Relaxed point defects in Se2O5 (P21/c)

Each is one defect in a periodic cell, named by the atoms that it adds and removes. Nearby atoms may have rearranged, and its site needn't be the most stable one. Unless it was free, the lattice is the bulk crystal's, which may come from another functional.

W in place of one Se atom (O80Se31W), loosely relaxed in r2SCAN+rVV10:
112
Lattice="8.9885 -6.9557 -0.0303 8.9885 6.9557 -0.0303 -0.5154 0 13.5801" pbc="T T T"
O 10.071 -5.851 0.28
O 5.329 0.989 0.486
O 14.416 1.043 0.459
O 9.898 1.293 0.466
O 8.089 -4.162 1.201
Se 9.045 -5.413 1.534
O 9.817 -1.675 1.604
Se 8.217 -1.613 1.585
O 3.483 2.706 1.616
O 12.506 2.72 1.585
Se 13.445 1.413 1.702
Se 8.903 1.527 1.726
O 7.917 2.81 1.712
O 14.311 -1.797 1.807
Se 12.711 -1.72 1.804
Se 4.403 1.39 1.756
O 9.876 5.117 1.807
Se 8.281 5.26 1.769
Se 3.739 -1.766 1.895
O 5.339 -1.798 1.928
O 7.817 0.186 1.915
O 17.027 0.231 1.919
O 12.367 0.125 2.099
O 3.344 0.095 2.174
O 10.062 -5.211 2.864
O 14.518 1.49 3.049
O 5.487 1.476 3.096
O 9.917 1.457 3.093
O 7.783 -1.989 3.583
O 12.224 -2.029 3.628
O 7.76 5.057 3.571
O 3.229 -2.082 3.684
O 9.814 3.626 4.629
O 5.395 -3.347 4.688
O 9.874 -3.277 4.72
O 5.377 3.618 4.681
O 7.911 -5.156 4.777
Se 9.506 -5.043 4.829
O 12.405 1.709 4.835
O 7.825 1.734 4.905
O 3.369 1.751 4.854
Se 4.971 1.79 4.905
Se 14.005 1.763 4.871
Se 4.287 -2.075 5.048
Se 8.707 -1.959 4.984
Se 13.274 -2.036 4.991
O 0.793 -0.693 5.034
Se 9.423 1.8 4.951
Se 8.799 4.987 4.96
O 5.181 -0.738 5.138
O 9.698 -0.685 5.116
O 14.221 -0.731 5.055
O 7.765 -2.315 6.248
O 7.805 4.693 6.199
O 3.307 -2.444 6.286
O 12.315 -2.368 6.252
O 9.586 2.41 7.224
O 9.639 -4.416 7.312
O 5.094 2.407 7.333
O 14.208 2.392 7.26
O 3.102 0.748 8.341
O 12.25 0.721 8.314
O 7.595 0.784 8.27
O 7.855 -6.143 8.529
Se 4.055 2.037 8.515
Se 8.596 2.043 8.469
Se 13.213 2.008 8.479
Se 8.763 -4.81 8.619
Se 3.456 -1.811 8.617
O 5.052 -1.679 8.647
Se 12.423 -1.737 8.636
O 14.019 -1.689 8.734
Se 7.934 -1.64 8.717
Se 8.002 5.218 8.664
O 9.606 5.218 8.667
O 9.537 -1.512 8.752
O 12.032 -3.589 8.899
O 12.133 3.299 8.869
O 7.56 3.373 8.855
O 7.709 -3.546 9.11
O 9.628 1.884 9.807
O 9.863 -4.893 9.942
O 5.049 1.904 9.936
O 14.248 1.893 9.85
O 2.961 -1.52 10.443
O 11.836 -1.433 10.44
O 7.4 -1.258 10.43
O 7.531 5.509 10.444
O 5.075 -0.195 11.517
O 14.045 -0.237 11.454
O 0.647 -0.129 11.536
O 9.514 -0.104 11.625
O 2.921 1.357 11.638
O 12.138 1.745 11.634
Se 4.538 1.553 11.701
Se 13.733 1.613 11.667
Se 9.122 1.691 11.716
O 7.521 1.794 11.691
O 5.003 -2.812 11.832
Se 4.003 -1.549 11.804
Se 8.509 -1.532 11.808
Se 12.875 -1.466 11.816
O 9.51 4.171 11.844
Se 8.633 5.525 11.797
W 9.638 -5.041 11.903
O 7.985 -4.592 11.88
O 13.701 -2.845 11.922
O 10.391 -3.583 12.411
O 7.448 -1.142 13.036
O 7.611 5.828 13.031
O 3.039 -1.272 13.073
O 11.947 -1.01 13.064

W in place of one Se atom (O80Se31W, charge +2), loosely relaxed in r2SCAN+rVV10:
112
Lattice="8.9885 -6.9557 -0.0303 8.9885 6.9557 -0.0303 -0.5154 0 13.5801" pbc="T T T"
O 10.071 -5.441 0.17
O 14.408 1.118 0.447
O 5.268 1.058 0.49
O 9.871 1.142 0.462
O 8.012 -4.078 1.314
Se 8.988 -5.34 1.505
O 7.977 2.815 1.648
O 12.505 2.769 1.622
O 12.459 -4.189 1.661
O 17.029 0.254 1.715
Se 8.921 1.498 1.726
Se 13.45 1.462 1.709
Se 12.769 -1.673 1.85
Se 4.369 1.431 1.792
O 9.912 5.107 1.843
Se 8.321 5.208 1.804
Se 3.751 -1.724 1.927
O 5.351 -1.72 1.932
O 14.37 -1.737 1.87
Se 8.232 -1.641 1.924
O 9.832 -1.694 1.986
O 7.824 0.209 2.052
O 12.378 0.165 2.081
O 3.299 0.136 2.163
O 10.063 -5.255 2.805
O 14.536 1.503 3.05
O 5.475 1.468 3.115
O 9.992 1.51 3.072
O 7.795 5.102 3.601
O 3.26 -2.003 3.728
O 12.265 -1.96 3.664
O 7.736 -1.932 3.744
O 9.873 3.66 4.634
O 7.955 -5.217 4.724
Se 9.548 -5.128 4.746
O 5.409 -3.335 4.688
O 9.897 -3.298 4.675
O 5.395 3.618 4.696
O 7.892 1.73 4.84
O 12.415 1.706 4.823
O 3.383 1.742 4.901
Se 4.986 1.788 4.924
Se 9.49 1.805 4.881
Se 14.014 1.768 4.865
Se 13.324 -2.016 5.019
Se 8.829 4.974 4.998
Se 4.332 -2.05 5.079
Se 8.812 -2.002 5.081
O 14.288 -0.726 5.121
O 0.779 -0.676 5.16
O 5.249 -0.73 5.208
O 9.754 -0.706 5.231
O 7.814 4.602 6.21
O 3.345 -2.43 6.313
O 7.837 -2.416 6.32
O 12.342 -2.358 6.265
O 9.728 -4.601 7.196
O 9.609 2.286 7.286
O 14.208 2.405 7.26
O 5.112 2.327 7.416
O 7.854 -6.296 8.393
Se 8.742 -4.957 8.422
O 7.638 0.65 8.428
O 12.279 0.738 8.37
O 3.053 0.765 8.478
Se 8.619 1.93 8.513
Se 13.218 2.046 8.49
Se 8.008 5.094 8.547
Se 3.462 -1.8 8.61
Se 7.989 -1.839 8.571
O 9.581 -1.721 8.599
Se 12.492 -1.707 8.589
Se 3.996 2.071 8.553
O 9.605 5.143 8.554
O 5.055 -1.678 8.73
O 14.09 -1.746 8.664
O 7.639 -3.699 8.779
O 11.951 -3.538 8.779
O 12.108 3.325 8.847
O 7.61 3.273 8.926
O 9.733 -4.927 9.867
O 9.69 1.783 9.881
O 14.241 2.005 9.877
O 4.885 2.103 10.062
O 2.833 -1.518 10.438
O 11.978 -1.433 10.422
O 7.564 5.548 10.389
O 7.555 -1.803 10.504
O 14.112 -0.112 11.466
O 4.762 -0.004 11.48
O 9.668 -0.454 11.563
O 0.632 -0.073 11.56
O 7.606 1.595 11.632
O 12.087 1.762 11.616
O 7.764 -5.08 11.719
W 9.447 -5.138 11.749
Se 9.2 1.558 11.664
Se 13.686 1.717 11.682
O 9.548 4.163 11.747
Se 8.594 5.463 11.74
Se 8.601 -1.719 11.829
Se 3.813 -1.447 11.831
Se 13.004 -1.401 11.802
Se 4.347 1.747 11.786
O 2.677 1.811 11.794
O 9.616 -3.103 11.922
O 13.904 -2.737 11.919
O 4.894 -2.634 11.926
O 12.023 -1.052 13.044
O 7.665 5.792 13.021
O 7.641 -1.563 13.11
O 2.843 -1.147 13.092

W in place of one Se atom (O80Se31W, charge +4), loosely relaxed in r2SCAN+rVV10:
112
Lattice="8.9885 -6.9557 -0.0303 8.9885 6.9557 -0.0303 -0.5154 0 13.5801" pbc="T T T"
O 10.068 -5.973 0.425
O 15.246 1.299 0.541
O 5.238 1.356 0.537
W 8.361 -6.019 0.568
O 9.943 1.334 0.561
O 8.268 -4.022 1.049
O 12.923 0.137 1.425
O 13.135 2.76 1.415
O 14.563 -2.087 1.743
Se 13.999 1.439 1.689
Se 12.991 -1.768 1.764
O 9.804 -1.725 1.775
Se 8.204 -1.57 1.802
Se 3.809 -1.634 1.899
O 5.409 -1.538 1.93
Se 4.316 1.511 1.852
Se 9.02 1.5 1.873
O 12.326 -4.156 1.984
O 17.037 -0.199 2.011
O 7.944 2.726 1.992
Se 8.323 4.943 2.05
O 9.931 4.85 2.016
O 8.528 -4.728 2.146
O 3.244 0.154 2.073
O 7.872 0.204 2.06
O 14.768 1.27 3.159
O 5.412 1.369 3.175
O 10.092 1.389 3.191
O 12.491 -1.606 3.57
O 3.313 -2.011 3.679
O 7.769 -2.025 3.663
O 7.775 4.886 3.811
O 5.319 3.588 4.579
O 5.396 -3.416 4.695
O 9.922 3.543 4.773
O 9.825 -3.391 4.852
O 12.453 1.603 4.866
Se 13.387 -2.001 5.017
O 3.348 1.632 4.97
O 7.952 1.576 4.96
Se 9.544 1.634 5.038
Se 4.946 1.726 4.97
Se 4.353 -2.073 5.064
Se 8.741 -1.992 5.059
O 9.786 -0.759 5.121
Se 14.028 1.741 5.073
O 7.921 -5.277 5.212
O 5.316 -0.787 5.186
Se 8.885 4.823 5.161
O 9.731 6.17 5.342
O 14.405 -0.792 5.354
Se 9.478 -5.051 5.48
O 12.267 -2.38 6.132
O 3.335 -2.423 6.276
O 7.762 -2.277 6.316
O 7.805 4.422 6.36
O 14.1 2.438 7.212
O 5.134 2.418 7.279
O 9.64 2.38 7.304
O 9.54 -4.388 7.386
O 12.046 0.771 8.048
O 16.575 0.792 8.196
O 3.12 0.781 8.329
O 7.637 0.756 8.354
Se 13.014 2.019 8.371
Se 7.935 5.111 8.387
Se 8.372 -4.808 8.541
Se 12.438 -1.744 8.492
O 14.036 -1.626 8.502
Se 4.13 2.037 8.493
Se 8.661 2.016 8.539
O 9.515 5.29 8.504
Se 3.468 -1.689 8.622
O 5.062 -1.59 8.664
Se 7.907 -1.473 8.66
O 9.5 -1.525 8.679
O 12.098 -3.586 8.875
O 12.105 3.344 8.915
O 7.606 3.354 8.906
O 7.422 -3.524 8.966
O 14.059 1.656 9.719
O 5.196 1.834 9.837
O 9.5 -4.96 9.888
O 9.676 1.874 9.893
O 11.962 -1.328 10.292
O 2.947 -1.418 10.404
O 7.437 -1.24 10.46
O 7.415 5.719 10.474
O 5.058 4.143 11.416
O 0.708 -0.085 11.485
Se 13.598 1.646 11.529
Se 13.005 -1.603 11.639
O 5.075 -0.169 11.56
O 3.069 1.743 11.558
Se 4.674 1.67 11.641
O 12.003 1.715 11.604
Se 9.443 -5.231 11.654
O 4.958 -2.806 11.723
O 9.629 -0.153 11.677
O 14.004 -0.189 11.713
O 7.577 1.701 11.727
Se 8.463 5.655 11.732
O 9.337 -2.79 11.777
Se 4.006 -1.502 11.782
Se 8.476 -1.427 11.831
Se 9.174 1.682 11.763
O 7.806 -5.27 12.144
O 9.243 4.3 12.065
O 12.028 -1.7 12.931
O 3.024 -1.264 13.046
O 7.474 -1.168 13.088
O 7.618 6.186 13.125

W in place of one Se atom (O80Se31W, charge -2), loosely relaxed in r2SCAN+rVV10:
112
Lattice="8.9885 -6.9557 -0.0303 8.9885 6.9557 -0.0303 -0.5154 0 13.5801" pbc="T T T"
O 2.446 1.764 -0.001
O 5.015 1.569 0.247
O 14.405 1.28 0.407
O 9.755 1.481 0.615
Se 3.767 1.673 1.311
Se 8.929 -5.359 1.686
Se 8.104 -1.578 1.699
O 9.712 -1.619 1.695
Se 13.399 1.533 1.657
O 12.564 2.914 1.696
O 7.897 -4.112 1.85
O 14.19 -1.673 1.776
Se 12.591 -1.614 1.82
O 2.969 0.207 1.835
O 12.23 0.303 1.79
Se 3.63 -1.556 1.865
O 7.659 0.225 1.893
Se 8.775 1.553 1.903
O 9.772 5.344 1.898
Se 8.161 5.433 1.9
O 12.165 -3.927 1.99
O 5.224 -1.443 1.951
O 16.756 0.228 1.962
O 7.839 2.839 2.122
O 5.057 1.421 2.742
O 14.415 1.351 3.04
O 9.824 -5.472 3.218
O 9.809 1.251 3.241
O 12.173 -1.638 3.65
O 3.142 -1.806 3.698
O 7.737 -1.674 3.838
O 7.716 5.219 3.78
Se 4.871 1.682 4.447
O 5.28 3.713 4.352
O 5.26 -3.339 4.478
O 9.705 3.556 4.63
O 9.748 -3.258 4.714
O 3.3 1.663 4.787
O 12.348 1.655 4.834
Se 13.948 1.741 4.83
Se 13.317 -1.999 4.919
O 7.793 -5.197 5.036
Se 9.399 -5.107 4.955
Se 4.244 -2.052 5.005
O 7.792 1.603 5.103
Se 9.387 1.702 5.073
Se 8.76 4.928 5.106
Se 8.692 -1.944 5.175
O 5.176 -0.759 5.24
O 14.231 -0.692 5.214
O 9.786 6.154 5.325
O 9.716 -0.713 5.493
O 12.345 -2.464 6.15
O 3.297 -2.532 6.239
O 7.767 4.542 6.334
O 7.755 -2.386 6.439
O 5.284 2.414 7.134
O 14.206 2.381 7.207
O 9.625 2.386 7.383
O 9.789 -4.468 7.46
O 3.294 0.723 8.121
O 12.162 0.716 8.069
O 7.797 -6.236 8.166
Se 4.269 1.994 8.306
Se 12.499 -1.802 8.388
O 14.09 -1.633 8.429
O 7.643 0.736 8.396
Se 13.175 1.936 8.376
Se 8.802 -5.041 8.603
Se 3.515 -1.859 8.552
O 5.113 -1.757 8.584
Se 8.624 1.998 8.606
O 9.685 5.26 8.609
Se 8.084 5.243 8.695
O 12.252 -3.644 8.804
O 9.606 -1.712 8.827
Se 8.018 -1.905 8.866
O 12.17 3.262 8.873
O 7.691 3.365 9.086
O 7.786 -3.751 9.212
O 14.167 1.637 9.742
O 5.288 1.77 9.714
O 9.673 1.726 9.948
O 9.646 -5.57 9.955
O 11.999 -1.281 10.215
O 3.027 -1.511 10.374
O 7.727 5.749 10.45
O 7.552 -1.576 10.68
O 3.114 1.285 11.164
O 10.614 -3.422 11.417
O 5.234 -0.274 11.423
Se 4.707 1.515 11.458
Se 12.891 -1.606 11.627
O 14.092 -0.325 11.602
Se 13.712 1.483 11.626
O 12.114 1.59 11.63
O 4.799 4.01 11.555
O 5.013 -2.911 11.691
Se 4.11 -1.577 11.707
O 7.511 1.671 11.696
Se 9.113 1.6 11.786
O 9.483 4.109 11.793
W 10.084 -4.999 11.882
O 9.511 -0.211 11.87
Se 8.703 5.527 11.902
O 0.817 -0.203 12.015
Se 8.564 -1.677 12.104
O 8.466 -4.646 12.41
O 11.943 -1.379 12.915
O 3.212 -1.245 13.004
O 7.56 5.676 13.055
O 7.357 -1.236 13.218

W in place of one Se atom (O80Se31W, charge -3, atomic moments summing to 0.9 μB), loosely relaxed in r2SCAN+rVV10:
112
Lattice="8.9885 -6.9557 -0.0303 8.9885 6.9557 -0.0303 -0.5154 0 13.5801" pbc="T T T"
O 11.22 -5.108 -0.014
O 4.86 1.607 0.249
O 14.673 1.08 0.355
O 9.663 1.537 0.626
O 13.2 3.149 1.243
Se 3.58 1.733 1.271
Se 13.578 1.602 1.513
Se 8.875 -5.469 1.585
O 12.125 -3.402 1.648
O 2.889 -0.013 1.619
O 7.921 -4.159 1.708
O 12.283 0.64 1.664
Se 12.583 -1.716 1.815
O 14.195 -1.657 1.805
Se 3.683 -1.552 1.838
O 9.66 -1.579 1.803
Se 8.054 -1.579 1.855
O 7.59 0.241 1.919
Se 8.706 1.564 1.929
O 5.253 -1.245 2
O 9.696 5.222 2
Se 8.093 5.378 1.981
O 16.781 0.197 2.188
O 7.763 2.84 2.187
O 4.951 1.556 2.873
O 9.945 -5.375 3.038
O 14.529 1.453 2.97
O 9.766 1.263 3.252
O 3.142 -1.754 3.787
O 7.71 -1.659 3.789
O 12.17 -1.567 3.767
O 7.618 5.123 3.826
O 5.296 -3.269 4.469
Se 4.804 1.762 4.545
O 5.246 3.779 4.491
O 9.798 -3.218 4.562
O 12.381 1.73 4.69
Se 13.982 1.801 4.734
O 9.698 3.571 4.665
O 7.873 -5.182 4.824
Se 9.478 -5.102 4.781
O 3.22 1.784 4.889
Se 4.24 -2.024 5.042
Se 13.277 -1.914 5.013
Se 8.736 -1.973 5.118
O 7.793 1.618 5.142
Se 9.387 1.72 5.085
Se 8.71 4.916 5.134
O 9.698 6.179 5.303
O 5.15 -0.732 5.368
O 9.705 -0.709 5.441
O 14.205 -0.627 5.357
O 3.342 -2.608 6.284
O 7.767 -2.459 6.317
O 12.317 -2.4 6.274
O 7.76 4.52 6.388
O 14.247 2.276 7.179
O 5.249 2.381 7.218
O 9.746 -4.438 7.353
O 9.621 2.424 7.401
O 12.189 0.64 8.014
O 7.851 -6.272 8.117
O 3.241 0.677 8.143
Se 12.502 -1.817 8.39
O 7.664 0.744 8.398
Se 13.263 1.805 8.383
Se 4.21 1.947 8.364
Se 8.826 -5.037 8.537
Se 3.546 -1.995 8.515
O 14.094 -1.692 8.472
O 5.141 -1.831 8.555
Se 8.626 2.019 8.624
Se 8.076 5.271 8.747
O 9.676 5.264 8.671
O 12.214 -3.675 8.848
O 9.617 -1.711 8.819
Se 8.024 -1.898 8.872
O 12.242 3.158 8.864
O 7.692 3.362 9.144
O 7.819 -3.797 9.214
O 14.182 1.459 9.733
O 9.746 -5.557 9.846
O 5.22 1.671 9.773
O 9.697 1.732 9.953
O 12.01 -1.231 10.281
O 3.061 -1.606 10.37
O 7.705 5.767 10.5
O 7.541 -1.573 10.596
O 3.064 1.259 11.254
O 10.552 -3.397 11.355
O 5.177 -0.325 11.541
Se 4.667 1.45 11.531
O 5.109 -2.977 11.622
O 7.506 1.632 11.639
O 4.699 3.939 11.604
Se 4.115 -1.713 11.705
Se 12.833 -1.647 11.685
O 14.119 -0.448 11.738
W 10.044 -4.99 11.798
O 9.52 -0.216 11.809
Se 13.833 1.36 11.845
Se 9.107 1.569 11.772
O 0.887 -0.192 11.911
O 12.241 1.549 11.864
O 9.4 4.132 11.92
Se 8.711 5.595 11.945
Se 8.542 -1.67 12.095
O 8.38 -4.716 12.21
O 3.177 -1.514 13.003
O 11.876 -1.418 12.972
O 7.628 5.912 13.121
O 7.369 -1.2 13.158

W in place of one Se atom (O80Se31W, charge -1, atomic moments summing to 0.9 μB), loosely relaxed in r2SCAN+rVV10:
112
Lattice="8.9885 -6.9557 -0.0303 8.9885 6.9557 -0.0303 -0.5154 0 13.5801" pbc="T T T"
O 5.122 1.243 0.423
O 14.36 1.213 0.452
O 9.915 1.928 0.476
O 7.9 0.315 1.406
Se 8.749 1.691 1.633
Se 8.874 -5.135 1.707
Se 13.377 1.469 1.714
Se 12.676 -1.662 1.842
O 16.798 0.447 1.789
Se 4.268 1.487 1.77
O 12.502 2.818 1.763
Se 8.253 5.538 1.836
O 12.363 -4.132 1.886
O 9.755 -2.07 1.899
Se 8.148 -2.021 1.923
Se 3.641 -1.654 1.884
O 14.277 -1.694 1.89
O 5.244 -1.646 1.864
O 12.237 0.189 1.904
O 7.835 3.01 1.905
O 9.848 5.481 1.966
O 3.204 0.178 2.124
O 7.732 -3.937 2.235
O 9.797 1.428 3.031
O 9.831 -5.402 3.13
O 14.413 1.307 3.086
O 5.43 1.392 3.053
O 7.711 5.376 3.64
O 3.188 -1.964 3.687
O 12.185 -1.833 3.668
O 7.768 -1.649 3.748
O 9.699 3.676 4.444
O 5.31 3.615 4.522
O 5.325 -3.385 4.555
O 9.731 -3.279 4.664
O 7.783 1.668 4.845
Se 9.382 1.789 4.796
O 12.349 1.649 4.868
O 3.393 1.657 4.893
Se 4.991 1.745 4.859
Se 13.949 1.708 4.876
O 7.833 -5.306 5.024
Se 9.43 -5.17 4.953
Se 4.286 -2.089 5.016
Se 13.273 -2.052 4.993
Se 8.769 5.017 4.974
Se 8.773 -1.934 5.129
O 5.213 -0.78 5.17
O 14.219 -0.761 5.208
O 0.817 -0.718 5.242
O 9.787 -0.695 5.352
O 12.307 -2.479 6.224
O 7.765 4.613 6.174
O 3.323 -2.499 6.255
O 7.733 -2.284 6.325
O 9.73 -4.531 7.199
O 9.66 2.268 7.181
O 5.183 2.411 7.238
O 14.16 2.401 7.223
O 7.694 0.643 8.252
O 12.236 0.728 8.314
O 3.204 0.777 8.322
O 7.954 -6.269 8.445
Se 8.7 1.901 8.444
Se 8.799 -4.896 8.485
Se 12.5 -1.718 8.548
Se 13.183 2.027 8.458
Se 4.182 2.051 8.455
Se 3.453 -1.802 8.591
O 14.098 -1.619 8.575
O 9.683 5.03 8.583
O 7.58 -3.664 8.662
Se 8.004 -1.853 8.738
O 9.604 -1.773 8.662
O 5.049 -1.701 8.694
O 7.598 3.236 8.727
Se 8.074 5.026 8.676
O 12.184 -3.572 8.882
O 12.107 3.314 8.868
O 9.735 -4.633 9.835
O 9.641 1.785 9.822
O 5.248 1.877 9.826
O 14.244 1.934 9.818
O 2.882 -1.471 10.389
O 12.007 -1.353 10.364
O 7.759 5.145 10.503
O 7.651 -1.925 10.633
O 0.532 0.094 11.044
O 3.028 1.796 11.352
O 4.998 -0.163 11.487
O 14.214 -0.178 11.483
O 12.151 1.645 11.595
Se 4.627 1.701 11.572
Se 13.748 1.655 11.644
Se 13.08 -1.472 11.705
O 4.998 4.149 11.66
Se 8.999 5.451 11.719
Se 3.887 -1.453 11.787
O 7.526 2.001 11.802
W 9.544 -5.145 11.866
O 9.822 -3.138 11.925
O 4.806 -2.766 11.924
Se 9.137 1.975 11.88
O 9.717 3.628 11.93
Se 8.621 -1.936 12.059
O 9.403 -0.546 12.247
O 7.884 -5.067 12.312
O 12.152 -1.224 13.001
O 2.849 -1.094 12.981
O 8.023 5.791 12.979
O 7.516 -2.367 13.185
O 10.319 -5.527 13.366

W in place of one Se atom (O80Se31W, charge +1, atomic moments summing to 0.9 μB), loosely relaxed in r2SCAN+rVV10:
112
Lattice="8.9885 -6.9557 -0.0303 8.9885 6.9557 -0.0303 -0.5154 0 13.5801" pbc="T T T"
O 10.089 -5.773 0.222
O 5.329 1.013 0.49
O 14.397 1.083 0.457
O 9.864 1.235 0.474
O 8.119 -4.112 1.184
Se 9.047 -5.391 1.491
O 3.485 2.732 1.611
O 12.495 2.749 1.61
Se 13.436 1.441 1.712
O 7.936 2.815 1.721
O 14.334 -1.757 1.834
Se 12.733 -1.691 1.833
Se 8.23 -1.623 1.848
O 17.01 0.26 1.823
Se 4.4 1.411 1.76
Se 8.907 1.522 1.752
O 9.886 5.147 1.816
Se 8.293 5.277 1.772
O 5.351 -1.77 1.939
Se 3.75 -1.746 1.911
O 9.832 -1.665 1.868
O 7.818 0.198 2.027
O 12.358 0.148 2.092
O 3.339 0.117 2.168
O 10.077 -5.243 2.821
O 5.482 1.494 3.102
O 9.955 1.49 3.104
O 14.515 1.497 3.055
O 7.768 5.117 3.583
O 3.241 -2.045 3.704
O 7.753 -1.961 3.672
O 12.247 -1.991 3.655
O 9.831 3.665 4.624
O 7.936 -5.194 4.723
O 5.398 -3.339 4.691
O 9.895 -3.296 4.66
O 5.389 3.626 4.695
Se 9.53 -5.106 4.768
O 12.406 1.712 4.845
O 7.86 1.747 4.902
O 3.372 1.758 4.866
Se 4.975 1.797 4.909
Se 9.458 1.837 4.935
Se 14.006 1.77 4.88
Se 8.791 -1.997 5.042
Se 13.299 -2.022 5.017
Se 8.803 5.011 4.969
Se 4.303 -2.061 5.065
O 0.798 -0.667 5.076
O 14.247 -0.72 5.112
O 5.209 -0.732 5.169
O 9.737 -0.701 5.168
O 7.81 4.69 6.205
O 3.321 -2.438 6.301
O 7.818 -2.394 6.273
O 12.323 -2.369 6.264
O 9.679 -4.511 7.236
O 9.61 2.395 7.262
O 14.215 2.405 7.265
O 5.101 2.385 7.367
O 12.259 0.736 8.332
O 7.805 -6.19 8.397
O 7.656 0.742 8.369
O 3.083 0.751 8.378
Se 8.75 -4.887 8.509
Se 4.026 2.05 8.526
Se 8.616 2.037 8.495
Se 13.222 2.024 8.487
Se 3.471 -1.802 8.618
Se 7.982 -1.725 8.636
Se 12.445 -1.724 8.616
Se 7.992 5.197 8.631
O 9.594 5.214 8.633
O 5.066 -1.667 8.673
O 14.04 -1.712 8.719
O 9.581 -1.606 8.657
O 11.991 -3.571 8.859
O 7.563 3.35 8.869
O 12.141 3.316 8.876
O 7.71 -3.6 8.98
O 9.8 -4.991 9.876
O 9.667 1.936 9.855
O 14.25 1.921 9.866
O 4.981 1.965 9.986
O 2.931 -1.515 10.446
O 7.487 -1.431 10.419
O 11.872 -1.422 10.43
O 7.543 5.511 10.437
O 0.695 -0.186 11.548
O 14.056 -0.193 11.48
O 4.974 -0.128 11.517
O 9.605 -0.122 11.567
O 12.111 1.766 11.629
O 2.834 1.542 11.726
Se 4.474 1.627 11.738
O 7.556 1.747 11.656
Se 9.159 1.733 11.686
Se 13.708 1.656 11.679
W 9.533 -5.114 11.812
O 7.842 -4.938 11.766
Se 3.949 -1.518 11.82
Se 8.584 -1.489 11.799
Se 12.904 -1.443 11.81
O 9.517 4.125 11.815
Se 8.635 5.484 11.78
O 4.984 -2.75 11.864
O 13.758 -2.809 11.907
O 10.028 -3.464 12.221
O 7.547 -1.2 13.024
O 7.641 5.792 13.03
O 2.984 -1.239 13.087
O 11.945 -1.05 13.056

W in place of one Se atom (O80Se31W, charge +3, atomic moments summing to 0.8 μB), loosely relaxed in r2SCAN+rVV10:
112
Lattice="8.9885 -6.9557 -0.0303 8.9885 6.9557 -0.0303 -0.5154 0 13.5801" pbc="T T T"
O 9.92 -5.661 0.478
O 15.082 0.967 0.539
O 5.236 1.316 0.519
W 8.238 -5.982 0.561
O 9.968 1.286 0.558
O 7.801 -3.979 0.744
O 13.197 2.74 1.336
O 12.7 0.153 1.659
Se 13.899 1.343 1.695
O 14.445 -2.017 1.81
Se 12.859 -1.811 1.809
O 9.909 -1.659 1.844
Se 4.305 1.471 1.829
Se 3.832 -1.683 1.884
O 5.428 -1.559 1.933
Se 8.312 -1.56 1.858
Se 9.034 1.511 1.859
O 7.986 2.744 1.92
O 7.982 -4.46 1.966
O 12.321 -4.193 1.951
O 3.241 0.117 2.039
Se 8.345 5.015 2.037
O 17.174 -0.079 2.05
O 7.912 0.199 2.093
O 9.941 4.873 2.06
O 14.741 1.259 3.147
O 5.41 1.349 3.151
O 10.11 1.441 3.186
O 12.355 -1.772 3.625
O 3.332 -2.044 3.682
O 7.831 -1.966 3.727
O 7.794 4.963 3.853
O 5.333 3.559 4.597
O 5.432 -3.436 4.683
O 12.463 1.619 4.84
O 9.923 3.588 4.804
O 9.863 -3.372 4.885
O 7.975 1.606 4.949
Se 4.964 1.7 4.947
Se 13.349 -2.056 5.02
O 3.364 1.61 4.959
Se 9.568 1.687 5.022
Se 14.047 1.718 5.024
Se 4.371 -2.103 5.055
Se 8.788 -1.969 5.121
O 7.96 -5.263 5.156
O 5.327 -0.812 5.186
O 9.828 -0.737 5.235
Se 8.877 4.87 5.184
O 14.343 -0.813 5.285
O 9.744 6.19 5.445
Se 9.509 -5.044 5.47
O 12.288 -2.447 6.187
O 3.368 -2.457 6.279
O 7.792 -2.285 6.359
O 7.799 4.444 6.395
O 14.132 2.435 7.202
O 5.154 2.386 7.28
O 9.656 2.395 7.31
O 9.541 -4.398 7.381
O 12.068 0.784 8.04
O 16.566 0.79 8.137
O 3.127 0.764 8.309
O 7.67 0.755 8.363
Se 13.049 2.022 8.359
Se 7.951 5.106 8.368
Se 8.373 -4.828 8.534
Se 12.449 -1.751 8.475
O 14.045 -1.625 8.491
Se 4.137 2.021 8.488
Se 8.686 2.023 8.549
O 9.531 5.281 8.495
Se 3.49 -1.687 8.599
O 5.084 -1.572 8.641
Se 7.917 -1.469 8.661
O 9.509 -1.526 8.693
O 12.115 -3.603 8.876
O 12.151 3.346 8.927
O 7.617 3.353 8.907
O 7.451 -3.542 9.004
O 14.095 1.647 9.703
O 5.192 1.808 9.838
O 9.503 -5.072 9.86
O 9.701 1.9 9.9
O 11.968 -1.346 10.282
O 2.974 -1.408 10.383
O 7.446 -1.217 10.458
O 7.495 5.761 10.507
O 5.035 4.121 11.445
Se 13.642 1.606 11.51
O 5.004 -2.815 11.648
Se 13.009 -1.594 11.628
O 5.093 -0.174 11.572
O 14.061 -0.214 11.601
O 0.776 -0.077 11.622
O 9.657 -0.147 11.647
O 3.065 1.722 11.566
Se 4.67 1.663 11.648
O 12.044 1.673 11.595
Se 9.405 -5.219 11.652
O 7.616 1.708 11.746
O 9.322 -2.786 11.76
Se 4.041 -1.523 11.755
Se 8.486 -1.405 11.827
Se 9.212 1.683 11.784
Se 8.515 5.668 11.776
O 7.756 -5.323 12.034
O 9.264 4.3 12.125
O 12.058 -1.574 12.934
O 3.063 -1.341 13.029
O 7.522 -1.119 13.098
O 7.655 6.196 13.172
